Relaxed crystal structures

ThReB4 (Cmmm), relaxed in r2SCAN:
{"group": "Cmmm", "cell": {"a": 7.477, "b": 9.572, "c": 3.739}, "sites": [["Th", "4i", 0, 0.1985, 0], ["Re", "4g", 0.3183, 0, 0], ["B", "4h", 0.1305, 0, 0.5], ["B", "4j", 0, 0.411, 0.5], ["B", "8q", 0.2186, 0.345, 0.5]]}

YThB4 (P6/mmm), relaxed in r2SCAN:
{"group": "P6/mmm", "cell": {"a": 3.306, "c": 8.148}, "sites": [["Y", "1a", 0, 0, 0], ["Th", "1b", 0, 0, 0.5], ["B", "4h", "1/3", "2/3", 0.237]]}

LaYB4 (P6/mmm), relaxed in r2SCAN:
{"group": "P6/mmm", "cell": {"a": 3.3, "c": 8.277}, "sites": [["Y", "1a", 0, 0, 0], ["La", "1b", 0, 0, 0.5], ["B", "4h", "1/3", "2/3", 0.2314]]}

YThB4 (Immm), relaxed in r2SCAN:
{"group": "Immm", "cell": {"a": 3.323, "b": 5.758, "c": 8.15}, "sites": [["Th", "2a", 0, 0, 0], ["Y", "2c", 0.5, 0.5, 0], ["B", "8l", 0, 0.333, 0.2488]]}
